Relaxed structures from a DFT study of cleavage through a sheet of Ge on Ag sites in the (111) plane of Ag (Fm-3m); 3.42 Ge per nm² or 1 per 4 primitive cells of the plane, neutral cell, cut between atomic planes 2.37 Å apart

They can include metastable forms, forms that only their symmetry keeps from distorting, and reference structures, such as a clean host or a free molecule. Many lattices were held, and may come from another functional. Learned potentials proposed many of the starting structures, and made any amorphous part.

A slab (27 Ag and 1 Ge atoms), relaxed in r2SCAN with the first 4 atoms held:
28
Lattice="5.8068 0 0 2.9034 5.0289 0 0 0 26.7" pbc="T T F"
Ag 1.451 0.838 13.362
Ag 4.354 0.838 13.362
Ag 2.903 3.352 13.362
Ag 5.806 3.352 13.362
Ag 1.451 0.838 6.303
Ag 4.354 0.839 6.307
Ag 2.904 3.351 6.307
Ag 5.805 3.351 6.307
Ag 2.903 1.676 8.65
Ag 5.806 1.676 8.65
Ag 4.354 4.19 8.65
Ag 7.258 4.19 8.66
Ag 0.003 0.001 11.003
Ag 2.899 0.001 11.003
Ag 1.451 2.51 11.003
Ag 4.354 2.514 11.002
Ag 2.903 1.676 15.721
Ag 5.806 1.676 15.721
Ag 4.354 4.19 15.721
Ag 7.258 4.19 15.752
Ag 0.007 0.004 18.098
Ag 2.896 0.004 18.098
Ag 1.451 2.506 18.098
Ag 4.354 2.514 18.068
Ge 1.451 0.838 20.444
Ag 4.354 0.838 20.466
Ag 2.903 3.352 20.466
Ag 5.806 3.352 20.466

A periodic cell of the crystal with a sheet of the guest (Ag27Ge), relaxed in r2SCAN with its height free:
{"group": "R-3m", "cell": {"a": 5.807, "c": 49.827}, "sites": [["Ag", "6c", 0, 0, 0.143], ["Ag", "6c", 0, 0, 0.2852], ["Ag", "6c", 0, 0, 0.4284], ["Ag", "9e", 0, 0.5, 0], ["Ag", "18h", 0, 0.5, 0.7142], ["Ag", "18h", 0.0003, 0.5002, 0.1428], ["Ag", "18h", 0.0009, 0.5005, 0.5714], ["Ge", "3a", 0, 0, 0]]}
